Relaxed structures: amorphous Y66Nb28Ti6 oxide

A learned potential made each cell by melting and quenching, and DFT then relaxed it at 0 K.

A cell of the glass, with its volume free (Nb10O65Ti2Y24), relaxed in r2SCAN+rVV10:
101
Lattice="10.9134 0 0 0 10.9134 0 0 0 10.9134" pbc="T T T"
Y 4.955 1.7 0.243
O 1.642 4.376 0.203
Y 6.13 6.176 0.322
O 4.466 10.451 0.258
O 0.189 7.007 0.571
O 10.005 4.398 0.735
O 8.919 1.689 0.941
O 4.382 3.813 0.875
O 7.395 4.371 0.969
O 7.533 10.424 1.026
Y 2.257 10.905 1.092
Y 2.351 7.082 1.157
O 8.195 6.889 1.393
Y 5.691 9.315 1.762
O 0.894 1.89 1.924
O 3.566 1.547 2.042
Nb 8.869 5.295 2.057
Y 9.733 8.463 2.1
O 6.249 1.822 2.168
Y 2.553 3.443 2.185
O 1.213 8.95 2.293
Ti 7.926 0.942 2.363
O 5.626 6.053 2.458
Y 5.977 3.945 2.629
O 3.682 7.837 2.676
O 3.912 10.188 2.812
O 2.179 5.572 2.893
O 9.513 10.6 2.881
O 10.208 6.215 3.059
O 6.626 10.585 3.463
O 7.949 4.625 3.596
Nb 2.518 9.149 3.661
Y 10.852 1.3 3.815
Y 4.774 0.963 3.87
O 8.564 1.817 3.889
O 4.116 3.667 3.889
Y 4.073 6.106 4.015
O 8.613 8.237 3.973
O 1.651 10.772 4.214
Y 0.81 5.766 4.559
O 0.854 3.401 4.801
Y 8.342 10.232 4.849
O 1.82 7.922 4.929
O 5.353 7.546 4.997
Y 7.5 6.926 5.256
O 3.869 9.847 5.509
Y 7.735 3.091 5.612
O 10.39 0.143 5.735
O 5.567 1.897 5.761
O 5.942 4.751 5.788
O 2.719 5.549 5.819
Y 4.016 3.52 6.141
O 6.981 9.138 6.182
O 8.447 5.132 6.27
O 2.394 1.839 6.374
Nb 5.091 8.754 6.438
Y 1.361 9.917 6.419
O 8.033 0.943 6.505
O 9.857 2.695 6.631
Nb 0.78 3.227 6.747
O 0.294 5.217 6.774
O 9.035 7.531 7.003
Ti 2.345 6.598 7.414
O 6.311 7.029 7.446
O 1.194 7.958 7.498
Nb 9.659 0.79 7.565
O 3.777 7.787 7.571
Nb 9.504 5.863 7.674
O 7.09 3.289 7.786
O 4.321 5.107 7.779
Nb 6.225 5.131 7.765
Y 6.293 1.016 7.905
O 10.631 10.146 8.008
O 0.597 1.677 8.101
O 2.185 3.601 8.08
O 5.516 9.768 8.136
O 2.633 10.52 8.217
Nb 2.593 1.441 8.419
O 8.161 10.617 8.649
O 4.382 2.054 8.66
Y 7.574 8.461 8.704
O 7.946 5.689 8.905
O 10.22 4.292 9.108
O 1.853 6.044 9.166
O 10.295 6.872 9.154
O 9.358 1.721 9.331
Y 0.314 8.833 9.638
O 5.854 4.59 9.657
Y 4.147 8.798 9.658
Y 3.551 4.578 9.799
Y 7.951 3.457 9.924
O 6.849 1.491 10.06
O 2.289 1.605 10.333
Nb 0.242 5.499 10.296
O 9.1 9.047 10.44
Nb 8.75 0.074 10.536
O 6.189 8.258 10.522
O 3.997 6.637 10.693
O 2.213 8.959 10.717
O 10.742 0.013 10.84
Y 0.108 2.304 10.828

A cell of the glass, with its volume free (Nb10O65Ti2Y24), relaxed in r2SCAN+rVV10:
101
Lattice="11.187 0 0 0 11.187 0 0 0 11.187" pbc="T T T"
Y 10.83 10.089 0.071
O 4.021 7.271 0.244
Y 7.388 3.283 0.354
O 0.766 7.893 0.516
Y 11.099 3.017 0.646
Nb 3.565 2.882 0.747
O 9.293 4.458 0.789
O 10.294 1.036 1.012
O 6.666 5.484 1.007
Y 2.308 5.903 0.988
O 8.834 10 1.042
O 6.245 8.618 1.255
O 1.953 2.041 1.373
O 5.317 3.055 1.399
O 8.996 7.044 1.385
O 7.342 1.304 1.478
O 3.427 9.721 1.465
Ti 8.856 0.415 1.84
Nb 4.57 8.355 1.891
O 0.635 10.061 2.062
O 3.096 4.208 2.256
Nb 8.396 5.429 2.329
Y 8.011 8.658 2.573
Y 5.332 5.054 2.745
Nb 0.511 8.306 2.745
O 0.308 3.661 2.795
O 7.459 3.77 2.753
O 1.19 6.503 2.785
O 3.903 6.742 2.813
Ti 1.805 2.782 3.188
Y 6.098 1.974 3.267
Y 2.504 10.93 3.288
O 3.889 1.58 3.405
O 7.144 6.521 3.534
O 10.061 8.298 3.607
O 8.729 11.058 3.585
O 9.591 5.496 3.709
O 1.02 1.223 3.764
O 5.055 8.947 3.776
O 1.857 8.762 3.998
O 5.289 3.829 4.501
Y 2.468 6.582 4.654
O 9.721 2.289 4.803
O 7.647 8.849 4.795
Y 10.877 4.282 4.943
O 1.968 3.383 4.978
O 6.902 1.172 5.145
Nb 8.742 0.853 5.267
Y 9.08 7.049 5.305
Nb 5.944 8.363 5.379
O 0.292 6.322 5.484
O 2.767 0.359 5.567
Y 3.904 2.419 5.692
O 4.88 6.704 5.651
Y 0.732 1.449 5.983
O 10.237 11.063 6.038
Y 6.332 4.944 6.246
O 8.608 4.942 6.277
O 2.642 7.846 6.428
O 5.263 9.638 6.522
O 7.238 7.358 6.832
O 5.54 3.094 6.995
O 0.008 3.32 7.039
O 2.567 5.349 6.977
Y 2.866 9.953 7.021
O 9.822 7.986 7.155
O 8.627 1.707 7.301
Y 0.632 6.972 7.512
Nb 3.695 6.719 7.711
O 1.192 0.261 7.806
Y 10.524 9.978 7.902
O 2.921 2.497 8.025
Y 9.383 3.972 8.047
O 5.235 5.776 8.156
O 8.056 10.14 8.181
O 1.181 8.912 8.414
Nb 8.264 7.83 8.556
O 4.066 8.453 8.641
O 3.847 11.176 8.569
Y 5.801 10.042 8.666
O 10.871 5.447 8.75
Y 5.05 2.54 8.948
Y 1.64 4.236 8.877
Nb 8.397 0.918 8.956
O 2.393 6.524 9.19
Nb 2.189 0.971 9.317
O 8.278 6.111 9.33
O 6.546 0.868 9.439
O 6.692 8.224 9.531
O 9.992 0.102 9.565
O 9.75 8.396 9.72
O 1.018 2.344 9.925
O 8.837 2.564 9.857
O 6.255 4.002 9.897
Y 2.526 8.63 10.247
Y 5.972 6.185 10.286
O 1.664 10.714 10.434
O 3.738 1.554 10.59
O 3.383 4.251 10.678
Y 10.231 6.357 10.82
O 0.735 4.925 11.106

A cell of the glass, with its volume free (Nb10O65Ti2Y24), relaxed in r2SCAN+rVV10:
101
Lattice="11.0201 0 0 0 11.0201 0 0 0 11.0201" pbc="T T T"
Y 1.406 8.326 0.021
Nb 10.01 3.794 0.073
Nb 4.436 8.171 0.096
O 6.771 1.183 0.6
O 3.285 1.213 0.781
O 5.341 9.674 0.756
Y 7.528 9.949 0.824
O 0.753 3.474 0.92
O 5.215 3.906 0.913
O 9.336 2.273 1.013
O 5.068 6.559 1.17
O 7.714 7.701 1.206
Ti 10.69 10.673 1.324
O 10.056 5.168 1.533
O 1.103 6.695 1.472
O 3.125 8.41 1.459
O 2.788 4.763 1.626
Y 7.252 3.01 1.683
O 0.37 9.087 1.912
Y 9.827 7.43 1.998
Nb 0.905 4.975 2.226
O 0.493 0.992 2.25
O 9.122 10.126 2.378
O 7.066 5.282 2.631
Y 2.704 1.104 2.868
Y 4.588 4.741 2.893
Y 6.429 7.436 3.014
Y 2.155 7.9 3.337
O 6.678 9.655 3.348
O 5.984 3.128 3.522
O 8.62 3.447 3.527
O 0.178 6.505 3.698
O 4.658 0.689 3.834
O 0.801 3.842 3.788
O 2.188 10.149 3.793
Y 10.308 2.143 3.926
O 3.486 2.989 3.891
O 8.595 7.861 3.969
O 4.389 8.009 4.153
Nb 8.366 9.9 4.257
O 8.566 0.763 4.432
O 3.003 5.863 4.35
Nb 7.449 4.529 4.495
O 5.889 5.925 4.699
Ti 5.02 2.163 4.815
O 10.287 9.675 5
Y 5.1 9.935 5.061
O 0.948 1.187 5.215
Y 10.265 7.308 5.432
Nb 1.122 10.222 5.389
Y 2.315 4.008 5.494
O 1.427 8.317 5.548
O 8.665 5.405 5.635
O 6.687 3.295 5.815
Nb 4.245 6.625 5.754
O 7.375 9.863 5.956
O 9.727 2.598 6.123
O 5.638 0.895 6.226
O 3.721 2.438 6.34
O 3.131 10.522 6.257
Y 7.917 1.303 6.521
O 4.406 4.877 6.47
O 4.97 8.169 6.713
O 2.789 6.683 7.099
O 0.942 3.872 7.239
O 0.802 10.358 7.338
Y 0.318 1.668 7.375
O 10.587 6.275 7.368
Y 9.466 4.288 7.482
Nb 3.907 0.909 7.553
Y 2.703 8.811 7.77
Y 5.7 3.728 7.873
O 9.414 0.593 8.033
O 8.961 8.52 8.146
O 7.759 2.899 8.211
Y 6.637 9.052 8.168
O 4.671 10.38 8.351
O 2.297 1.206 8.538
Y 1.569 5.56 8.594
O 4.943 1.956 8.855
O 8.188 6.017 8.908
O 0.826 7.942 8.88
Nb 9.763 7.003 9.015
Y 10.397 9.97 9.048
O 10.539 2.545 9.597
O 5.283 5.034 9.576
O 7.056 10.623 9.56
O 10.624 5.216 9.715
Y 8.327 1.464 9.888
O 2.651 3.806 9.857
O 5.939 7.802 9.854
O 3.25 9.035 9.915
O 3.003 6.47 10.333
Y 4.997 0.492 10.555
Y 1.613 1.802 10.614
O 10.044 7.879 10.696
Nb 3.848 4.81 10.848
O 0.834 10.617 10.756
O 8.104 4.121 10.883
Y 6.909 6.014 10.871
O 9.372 10.75 10.903

A cell of the glass, with its volume free (Nb10O62Ti2Y22), relaxed in r2SCAN+rVV10:
96
Lattice="10.8076 0 0 0 10.8076 0 0 0 10.8076" pbc="T T T"
O 1.683 2.125 0.067
Nb 0.372 5.873 0.265
O 5.948 7.119 0.262
O 9.381 1.717 0.441
Nb 6.164 5.12 0.387
Y 8.198 8.328 0.471
O 1.851 4.762 0.575
Y 6.301 1.373 0.728
O 9.635 9.927 0.874
O 7.142 3.535 0.968
O 4.277 9.259 0.984
Y 3.026 0.514 1.088
O 10.063 7.238 1.091
Nb 3.973 7.364 1.14
O 9.994 4.476 1.198
O 4.38 5.387 1.306
O 2.125 7.271 1.266
O 0.748 0.453 1.845
Y 0.937 3.18 1.865
Y 0.652 8.852 1.944
Nb 9.443 0.608 2.141
O 6.84 8.641 2.257
O 4.778 0.805 2.432
O 7.007 5.694 2.378
O 7.663 1.051 2.644
Y 8.37 3.812 2.871
O 2.564 2.068 2.978
O 4.482 7.439 3
O 10.132 2.184 3.078
O 5.196 3.428 3.23
O 1.743 4.766 3.364
Y 4.823 9.673 3.409
O 2.479 9.784 3.44
Nb 6.947 7.234 3.477
Y 3.932 5.29 3.638
O 9.9 10.183 3.602
O 0.794 7.485 3.68
O 8.673 7.312 3.91
Nb 4.19 2.111 4.01
Y 1.104 0.673 4.133
O 9.812 4.922 4.183
Nb 0.614 5.762 4.536
O 6.832 9.212 4.733
O 7.931 2.979 4.836
O 5.268 0.734 4.864
Y 7.424 0.933 4.975
O 5.8 6.636 5.061
O 3.836 3.714 5.349
Y 2.156 8.394 5.327
O 2.81 6.283 5.364
Y 9.453 8.733 5.388
O 2.876 1.247 5.505
O 4.292 9.087 5.722
O 0.126 1.986 5.779
O 0.621 10.067 5.947
O 0.098 7.168 5.992
O 0.658 4.573 6.174
Y 9.367 3.69 6.252
Nb 6.055 8.317 6.27
O 8.813 10.769 6.346
O 7.865 7.676 6.632
Y 2.114 2.958 6.7
Y 4.298 5.459 6.912
Y 4.385 0.379 6.995
Nb 10.65 0.599 7.132
O 6.436 1.56 7.077
O 6.409 4.52 7.418
O 9.07 5.47 7.594
O 2.05 8.03 7.552
O 6.181 9.775 7.557
Y 0.661 6.098 7.818
O 5.593 7.097 7.793
O 9.426 2.196 8.043
O 4.108 2.489 7.974
O 1.318 1.224 8.14
O 2.585 4.752 8.096
Ti 7.606 6.382 8.127
Ti 5.926 2.962 8.208
Y 7.829 0.358 8.47
O 9.96 10.402 8.648
O 3.7 9.873 8.766
O 7.82 7.859 9.193
Nb 2.373 8.564 9.287
O 7.059 2.24 9.495
O 10.662 4.882 9.544
Y 5.566 8.749 9.513
O 0.871 7.249 9.723
O 5.207 4.32 9.784
O 7.611 5.402 9.93
O 3.682 7.377 9.86
Y 3.154 3.488 9.976
Y 8.919 3.56 10.027
Y 0.238 0.598 10.259
O 6.93 10.286 10.39
O 1.641 9.761 10.655
O 4.359 1.777 10.762

A cell of the glass, with its volume free (Nb10O65Ti2Y24), relaxed in r2SCAN+rVV10:
101
Lattice="11.1582 0 0 0 11.1582 0 0 0 11.1582" pbc="T T T"
O 4.46 10.237 0.008
O 1.235 7.576 0.054
O 1.787 10.676 0.078
O 6.253 1.397 0.408
O 0.42 5.015 0.45
O 6.874 6.911 0.451
O 7.811 9.273 0.493
Y 2.141 3.496 0.991
Y 5.036 5.665 1.105
Y 3.155 8.729 1.18
Nb 8.402 7.689 1.381
Y 7.893 0.069 1.491
O 0.073 2.183 1.481
O 10.048 11.035 1.549
O 8.329 2.448 1.694
Y 9.957 4.002 1.741
Nb 0.74 6.54 1.787
O 2.64 5.474 1.908
Y 4.553 0.91 2.022
O 10.315 7.782 2.023
O 5.087 3.351 2.11
O 8.596 5.761 2.074
O 2.667 1.987 2.442
O 4.573 7.408 2.41
O 1.775 7.798 2.813
O 3.673 10.101 2.821
O 6.362 10.841 2.95
Nb 10.66 0.895 3.122
O 0.243 5.275 3.084
O 7.811 8.25 3.083
O 6.299 5.301 3.371
Y 5.575 8.83 3.744
O 0.387 10.556 3.721
O 8.984 0.461 3.857
Nb 5.572 3.52 3.899
Y 3.133 6.201 3.919
O 9.258 4.053 4.044
Nb 8.176 5.54 4.043
O 4.853 1.651 4.151
O 0.313 2.29 4.217
Y 9.838 8.909 4.266
Y 2.696 2.259 4.526
Y 2.299 9.693 4.5
O 4.007 4.209 4.71
O 7.066 2.761 4.847
O 9.361 6.769 4.861
O 3.743 7.974 4.928
Y 6.839 0.525 4.979
Y 0.06 4.325 5.212
O 0.49 8.425 5.436
O 5.16 10.073 5.539
O 1.809 5.626 5.567
O 2.384 0.517 5.697
O 7.462 5.224 5.803
O 6.124 7.578 5.926
O 8.548 9.27 5.984
O 1.781 3.203 6.35
Nb 4.531 8.054 6.739
Y 8.147 3.39 6.83
O 2.637 9.254 6.758
O 5.871 1.193 6.857
Y 8.131 7.08 6.887
O 10.325 3.213 6.969
Ti 2.662 4.721 7.048
Ti 0.89 8.885 7.114
Y 4.027 11.136 7.087
O 8.329 0.99 7.224
O 0.054 10.527 7.226
Y 0.776 1.461 7.28
O 3.7 6.54 7.536
O 4.059 3.83 7.776
Y 9.146 10.141 7.845
O 8.898 5.175 8.124
O 10.086 8.043 8.092
O 4.752 9.206 8.232
O 1.486 5.027 8.436
Nb 6.801 0.942 8.482
O 2.367 0.365 8.574
O 7.007 7.307 8.753
O 1.323 7.989 8.756
O 7.042 2.833 8.911
O 7.235 10.348 8.982
O 4.918 0.893 9.118
Y 10.716 4.149 9.074
O 0.322 2.161 9.355
Y 4.738 3.185 9.665
Y 2.749 6.465 9.662
Nb 10.874 8.142 9.883
Y 7.814 5.696 9.955
O 10.379 9.885 9.983
Y 6.035 8.702 10.109
Nb 3.205 0.213 10.245
O 8.643 1.183 10.382
O 9.128 3.978 10.749
O 3.565 4.663 10.728
O 9.524 7.069 10.694
O 4.267 7.441 10.833
Y 10.935 0.718 10.908
O 6.377 4.233 10.902
O 3.346 1.907 11.01
Nb 7.643 2.657 11.117

A cell of the glass, with its volume free (Nb10O67Ti3Y24), relaxed in r2SCAN+rVV10:
104
Lattice="11.2247 0 0 0 11.2247 0 0 0 11.2247" pbc="T T T"
O 0.709 9.84 0.019
O 3.386 10.367 0.019
Y 7.904 2.973 0.116
Nb 3.609 4.05 0.092
O 0.489 4.886 0.2
O 4.406 5.713 0.402
Y 9.429 9.134 0.571
Y 5.628 10.461 0.581
O 1.82 6.929 0.842
O 10.307 7.141 0.815
Y 0.108 2.823 1.004
O 1.609 0.818 1.204
Y 8.36 6.044 1.349
O 9.436 4.075 1.426
Y 3.785 7.516 1.635
O 7.674 10.041 1.594
O 5.052 1.022 1.704
O 7.537 1.548 1.714
Nb 0.336 6.023 1.783
O 3.075 3.752 1.891
Nb 1.194 10.28 1.939
O 10.618 10.055 2.357
O 2.438 9.057 2.521
O 5.107 9.387 2.471
Y 3.179 1.673 2.65
O 0.633 4.378 2.761
O 7.442 7.52 2.852
O 10.718 1.916 3.024
Y 9.1 0.405 3.08
O 7.386 4.838 3.06
Nb 6.286 1.595 3.151
O 4.456 6.143 3.238
O 9.985 6.17 3.174
O 1.427 6.75 3.433
Nb 6.891 9.223 3.367
O 1.844 0.061 3.591
O 5.393 3.254 3.735
Y 9.622 3.894 3.656
O 6.957 0.015 3.891
Y 2.559 4.814 3.959
O 8.015 2.257 4.109
Nb 5.892 5.261 4.077
O 4.557 0.816 4.236
O 8.602 9.447 4.323
Y 3.759 9.916 4.368
O 2.552 2.742 4.477
Y 8.956 7.208 4.796
Y 0.732 1.543 4.959
O 5.886 8.989 4.957
O 9.949 0.473 5.22
Nb 1.058 7.358 5.198
O 6.894 6.326 5.289
O 10.778 8.669 5.264
O 2.177 8.737 5.373
O 11.215 3.564 5.486
O 4.714 4.835 5.636
Y 4.426 2.516 5.751
O 8.73 4.303 5.82
O 2.178 5.99 5.918
O 10.702 6.259 6.034
Nb 9.66 10.031 6.174
Y 8.257 2.002 6.26
O 4.108 9.75 6.62
O 2.167 0.882 6.693
O 6.467 3.028 6.834
O 8.581 8.496 6.786
Nb 10.387 4.536 6.966
Y 6.368 9.371 7.124
O 8.14 11.039 7.081
Y 7.063 5.195 7.167
O 5.01 0.895 7.252
O 3.401 3.297 7.522
O 10.885 10.334 7.549
Y 3.601 5.451 7.618
Nb 3.441 11.14 7.648
O 9.991 2.606 7.689
O 0.609 4.761 8.23
O 9.044 5.516 8.159
O 6.707 7.408 8.214
Y 1.651 2.797 8.656
O 5.478 4.907 8.653
Y 5.453 2.522 8.79
Y 8.939 7.604 8.815
O 2.265 9.982 8.949
O 5.071 9.926 9.016
Y 9.468 0.948 9.15
O 3.281 7.332 9.137
O 0.046 7.965 9.093
O 3.45 1.122 9.303
Ti 0.286 9.751 9.306
O 0.651 0.697 9.49
O 7.43 1.811 9.476
O 2.774 4.674 9.664
Ti 3.762 8.997 9.811
O 9.631 9.958 9.783
Y 1.271 6.294 9.953
Y 6 6.516 10.167
Ti 2.161 0.514 10.558
O 2.075 2.513 10.829
O 7.989 7.701 10.815
O 9.816 1.877 11.014
O 5.057 3.02 10.954
O 7.25 5.017 11.065
O 4.953 8.337 11.157
